Relaxed structures: In0.9375Ga0.0625As/In0.125Al0.875As0.6875P0.3125 on In0.9375Ga0.0625P(001)

Each layer is strained to the substrate's lattice, and an alloy is one quasirandom cell.

Bulk In0.9375Ga0.0625As, strained in its (001) plane (In0.9375Ga0.0625As), relaxed in r2SCAN+rVV10:
{"group": "P-4m2", "cell": {"a": 8.283, "c": 12.559}, "sites": [["As", "4j", 0, 0.2498, 0.3749], ["As", "4j", 0, 0.2513, 0.8728], ["As", "4k", 0.2501, 0.5, 0.1252], ["As", "4k", 0.2616, 0.5, 0.6175], ["Ga", "1c", 0.5, 0.5, 0.5], ["In", "1a", 0, 0, 0], ["In", "1b", 0.5, 0.5, 0], ["In", "1d", 0, 0, 0.5], ["In", "2g", 0, 0.5, 0.4999], ["In", "2g", 0, 0.5, 0.9997], ["In", "8l", 0.252, 0.2529, 0.7476]]}

Bulk In0.125Al0.875As0.6875P0.3125, strained in its (001) plane (14 Al, 11 As, 2 In and 5 P atoms), relaxed in r2SCAN+rVV10:
32
Lattice="8.283 0 0 0 8.283 0 0 0 10.8704" pbc="T T T"
Al 0.02 4.169 0.64
Al 4.122 0.018 0.7
Al 4.129 4.122 0.69
In 0.024 8.257 0.656
As 6.231 4.144 2.039
As 6.133 0.003 2.126
As 2.058 4.131 2.065
As 2.155 0.011 2.152
Al 2.081 6.203 3.444
Al 6.203 6.197 3.448
Al 2.032 2.081 3.461
Al 6.25 2.089 3.465
P 0.018 2.065 4.772
As 4.123 2.077 4.787
As 0.006 6.221 4.802
As 4.136 6.212 4.823
Al 0.016 0.061 6.13
Al 0.059 4.085 6.094
Al 4.079 4.131 6.138
Al 4.123 0.018 6.174
P 6.223 0.097 7.384
As 6.213 4.042 7.358
P 2.067 4.137 7.45
P 2.056 0.001 7.469
Al 2.081 2.078 8.738
Al 6.199 2.04 8.765
Al 2.038 6.198 8.76
In 6.24 6.235 8.79
As 0.005 2.16 10.073
P 0.108 6.118 10.147
As 4.134 2.063 10.154
As 4.035 6.217 10.233

A superlattice of the two layers (21 Al, 42 As, 1 Ga, 26 In and 6 P atoms), relaxed in r2SCAN:
96
Lattice="8.283 0 0 0 8.283 0 0 0 35.1452" pbc="T T T"
In 0.002 0.044 0.757
In 4.144 0.013 0.798
In 0.001 4.101 0.766
In 4.145 4.13 0.855
As 2.061 0.027 2.365
As 6.227 0.014 2.356
As 2.048 4.118 2.387
As 6.24 4.13 2.381
In 2.058 6.22 3.925
In 6.228 6.22 3.926
In 2.067 2.067 4
In 6.219 2.065 3.96
As -0.001 6.216 5.516
As 4.145 6.214 5.489
As 4.165 2.071 5.56
As 8.262 2.069 5.569
In 4.168 4.171 7.11
In 8.257 4.166 7.119
In 4.169 8.255 7.109
In 8.257 8.26 7.119
As 2.072 8.281 8.644
As 2.073 4.144 8.651
As 6.211 4.242 8.75
As 6.212 8.182 8.744
In 2.066 2.067 10.215
In 6.217 2.067 10.217
In 2.066 6.217 10.218
Ga 6.215 6.216 10.219
As 4.239 6.227 11.679
As 8.184 6.218 11.697
As 0.001 2.067 11.797
As 4.14 2.055 11.776
In 4.16 4.167 13.276
In 8.262 4.171 13.327
In 4.162 8.256 13.332
In 8.262 8.255 13.342
As 6.185 4.148 14.893
As 2.095 4.17 14.855
As 2.076 8.258 14.903
As 6.207 8.278 14.944
In 2.097 2.093 16.438
In 6.184 2.094 16.484
In 2.105 6.192 16.493
In 6.175 6.19 16.496
As 0.01 2.179 18.002
As 8.281 6.101 18.016
As 4.13 2.073 18.106
As 4.142 6.211 18.145
In 8.275 0 19.438
Al 4.145 0.014 19.474
Al 4.14 4.129 19.481
Al 8.282 4.139 19.46
As 2.061 4.138 20.843
As 2.154 0.003 20.9
As 6.126 0.012 20.932
As 6.219 4.129 20.854
Al 2.038 2.073 22.221
Al 2.079 6.209 22.216
Al 6.201 6.197 22.234
Al 6.242 2.086 22.272
P 0.027 2.063 23.542
As 4.111 2.073 23.57
As 0.008 6.222 23.574
As 4.131 6.213 23.595
Al 4.119 0.014 24.945
Al 0.019 0.061 24.896
Al 0.063 4.084 24.857
Al 4.074 4.132 24.906
P 6.224 0.095 26.142
As 6.214 4.041 26.117
P 2.065 4.138 26.213
P 2.054 8.282 26.231
Al 6.2 2.037 27.518
Al 2.08 2.076 27.489
Al 2.036 6.199 27.515
In 6.239 6.235 27.548
As 0.007 2.156 28.82
As 4.131 2.06 28.897
P 0.111 6.123 28.9
As 4.03 6.22 28.982
Al 0.025 4.168 30.247
Al 4.116 0.022 30.317
Al 4.127 4.119 30.295
In 0.036 8.261 30.283
As 6.231 4.144 31.626
As 6.131 0.002 31.727
As 2.06 4.123 31.668
As 2.164 0.018 31.79
Al 6.254 2.094 33.048
Al 2.091 6.185 33.049
Al 6.198 6.191 33.033
Al 2.034 2.098 33.095
P 8.275 2.077 34.349
As 4.155 2.101 34.371
As 0 6.21 34.353
As 4.147 6.185 34.397
